Relaxed structures: Y2Sc2Ge2N

In Y2Sc2Ge2N, every Ge atom was replaced by Si or Sn. Each began in the structure of Y2Sc2Ge2N, and the atoms and the lattice relaxed within its symmetry.

Y2Sc2Ge2N (I4/mmm), relaxed in BEEF-vdW (VASP):
{"group": "I4/mmm", "cell": {"a": 4.307, "c": 15.201}, "sites": [["Ge", "4e", 0, 0, 0.3662], ["N", "2a", 0, 0, 0], ["Sc", "4c", 0, 0.5, 0], ["Y", "4e", 0, 0, 0.1676]]}

Y2Sc2Ge2N (I4/mmm), relaxed in HSE06 (our DFT code):
{"group": "I4/mmm", "cell": {"a": 4.291, "c": 15.135}, "sites": [["Ge", "4e", 0, 0, 0.367], ["N", "2a", 0, 0, 0], ["Sc", "4c", 0, 0.5, 0], ["Y", "4e", 0, 0, 0.168]]}

Y2Sc2Ge2N (I4/mmm), relaxed in HISS (our DFT code):
{"group": "I4/mmm", "cell": {"a": 4.284, "c": 15.116}, "sites": [["Ge", "4e", 0, 0, 0.3672], ["N", "2a", 0, 0, 0], ["Sc", "4c", 0, 0.5, 0], ["Y", "4e", 0, 0, 0.1682]]}

Y2Sc2Ge2N (I4/mmm), relaxed in LDA (CP2K):
{"group": "I4/mmm", "cell": {"a": 4.218, "c": 14.841}, "sites": [["Ge", "4e", 0, 0, 0.3666], ["N", "2a", 0, 0, 0], ["Sc", "4c", 0, 0.5, 0], ["Y", "4e", 0, 0, 0.1674]]}

Y2Sc2Si2N (I4/mmm), relaxed in PBEsol (our DFT code):
{"group": "I4/mmm", "cell": {"a": 4.241, "c": 14.919}, "sites": [["N", "2a", 0, 0, 0], ["Sc", "4c", 0, 0.5, 0], ["Si", "4e", 0, 0, 0.3674], ["Y", "4e", 0, 0, 0.1677]]}

Y2Sc2Si2N (I4/mmm), relaxed in BEEF-vdW (VASP):
{"group": "I4/mmm", "cell": {"a": 4.28, "c": 15.069}, "sites": [["N", "2a", 0, 0, 0], ["Sc", "4c", 0, 0.5, 0], ["Si", "4e", 0, 0, 0.3672], ["Y", "4e", 0, 0, 0.1685]]}

Y2Sc2Si2N (I4/mmm), relaxed in r2SCAN+SOC (our DFT code):
{"group": "I4/mmm", "cell": {"a": 4.283, "c": 15.078}, "sites": [["N", "2a", 0, 0, 0], ["Sc", "4c", 0, 0.5, 0], ["Si", "4e", 0, 0, 0.3672], ["Y", "4e", 0, 0, 0.1676]]}

Y2Sc2Si2N (I4/mmm), relaxed in HSE06 (our DFT code):
{"group": "I4/mmm", "cell": {"a": 4.274, "c": 15.049}, "sites": [["N", "2a", 0, 0, 0], ["Sc", "4c", 0, 0.5, 0], ["Si", "4e", 0, 0, 0.3676], ["Y", "4e", 0, 0, 0.1682]]}

Y2Sc2Si2N (I4/mmm), relaxed in HISS (our DFT code):
{"group": "I4/mmm", "cell": {"a": 4.269, "c": 15.04}, "sites": [["N", "2a", 0, 0, 0], ["Sc", "4c", 0, 0.5, 0], ["Si", "4e", 0, 0, 0.3677], ["Y", "4e", 0, 0, 0.1683]]}

Y2Sc2Si2N (I4/mmm), relaxed in LDA (CP2K):
{"group": "I4/mmm", "cell": {"a": 4.201, "c": 14.783}, "sites": [["N", "2a", 0, 0, 0], ["Sc", "4c", 0, 0.5, 0], ["Si", "4e", 0, 0, 0.3672], ["Y", "4e", 0, 0, 0.1678]]}

Y2Sc2Sn2N (I4/mmm), relaxed in PBEsol (our DFT code):
{"group": "I4/mmm", "cell": {"a": 4.397, "c": 15.611}, "sites": [["N", "2a", 0, 0, 0], ["Sc", "4c", 0, 0.5, 0], ["Sn", "4e", 0, 0, 0.3634], ["Y", "4e", 0, 0, 0.1608]]}

Y2Sc2Sn2N (I4/mmm), relaxed in BEEF-vdW (VASP):
{"group": "I4/mmm", "cell": {"a": 4.455, "c": 15.859}, "sites": [["N", "2a", 0, 0, 0], ["Sc", "4c", 0, 0.5, 0], ["Sn", "4e", 0, 0, 0.3626], ["Y", "4e", 0, 0, 0.1602]]}

Y2Sc2Sn2N (I4/mmm), relaxed in r2SCAN+SOC (our DFT code):
{"group": "I4/mmm", "cell": {"a": 4.441, "c": 15.802}, "sites": [["N", "2a", 0, 0, 0], ["Sc", "4c", 0, 0.5, 0], ["Sn", "4e", 0, 0, 0.3633], ["Y", "4e", 0, 0, 0.1606]]}

Y2Sc2Sn2N (I4/mmm), relaxed in HSE06 (our DFT code):
{"group": "I4/mmm", "cell": {"a": 4.43, "c": 15.776}, "sites": [["N", "2a", 0, 0, 0], ["Sc", "4c", 0, 0.5, 0], ["Sn", "4e", 0, 0, 0.3637], ["Y", "4e", 0, 0, 0.1616]]}

Y2Sc2Sn2N (I4/mmm), relaxed in HISS (our DFT code):
{"group": "I4/mmm", "cell": {"a": 4.426, "c": 15.758}, "sites": [["N", "2a", 0, 0, 0], ["Sc", "4c", 0, 0.5, 0], ["Sn", "4e", 0, 0, 0.364], ["Y", "4e", 0, 0, 0.1621]]}

Y2Sc2Sn2N (I4/mmm), relaxed in LDA (CP2K):
{"group": "I4/mmm", "cell": {"a": 4.35, "c": 15.44}, "sites": [["N", "2a", 0, 0, 0], ["Sc", "4c", 0, 0.5, 0], ["Sn", "4e", 0, 0, 0.3634], ["Y", "4e", 0, 0, 0.161]]}

Y2Sc2Si2N (I4/mmm), held on the lattice of Y2Sc2Ge2N, relaxed in r2SCAN (our DFT code):
{"group": "I4/mmm", "cell": {"a": 4.298, "c": 15.134}, "sites": [["N", "2a", 0, 0, 0], ["Sc", "4c", 0, 0.5, 0], ["Si", "4e", 0, 0, 0.3673], ["Y", "4e", 0, 0, 0.1674]]}

Y2Sc2Si2N (I4/mmm), held on the lattice of Y2Sc2Ge2N, relaxed in PBEsol (our DFT code):
{"group": "I4/mmm", "cell": {"a": 4.258, "c": 14.99}, "sites": [["N", "2a", 0, 0, 0], ["Sc", "4c", 0, 0.5, 0], ["Si", "4e", 0, 0, 0.3675], ["Y", "4e", 0, 0, 0.1674]]}

Y2Sc2Si2N (I4/mmm), held on the lattice of Y2Sc2Ge2N, relaxed in BEEF-vdW (VASP):
{"group": "I4/mmm", "cell": {"a": 4.307, "c": 15.201}, "sites": [["N", "2a", 0, 0, 0], ["Sc", "4c", 0, 0.5, 0], ["Si", "4e", 0, 0, 0.3673], ["Y", "4e", 0, 0, 0.168]]}

Y2Sc2Si2N (I4/mmm), held on the lattice of Y2Sc2Ge2N, relaxed in r2SCAN+SOC (our DFT code):
{"group": "I4/mmm", "cell": {"a": 4.297, "c": 15.138}, "sites": [["N", "2a", 0, 0, 0], ["Sc", "4c", 0, 0.5, 0], ["Si", "4e", 0, 0, 0.3673], ["Y", "4e", 0, 0, 0.1673]]}

Y2Sc2Si2N (I4/mmm), held on the lattice of Y2Sc2Ge2N, relaxed in HSE06 (our DFT code):
{"group": "I4/mmm", "cell": {"a": 4.291, "c": 15.134}, "sites": [["N", "2a", 0, 0, 0], ["Sc", "4c", 0, 0.5, 0], ["Si", "4e", 0, 0, 0.3678], ["Y", "4e", 0, 0, 0.1679]]}

Y2Sc2Si2N (I4/mmm), held on the lattice of Y2Sc2Ge2N, relaxed in HISS (our DFT code):
{"group": "I4/mmm", "cell": {"a": 4.284, "c": 15.113}, "sites": [["N", "2a", 0, 0, 0], ["Sc", "4c", 0, 0.5, 0], ["Si", "4e", 0, 0, 0.3678], ["Y", "4e", 0, 0, 0.168]]}

Y2Sc2Si2N (I4/mmm), held on the lattice of Y2Sc2Ge2N, relaxed in LDA (CP2K):
{"group": "I4/mmm", "cell": {"a": 4.218, "c": 14.842}, "sites": [["N", "2a", 0, 0, 0], ["Sc", "4c", 0, 0.5, 0], ["Si", "4e", 0, 0, 0.3673], ["Y", "4e", 0, 0, 0.1675]]}
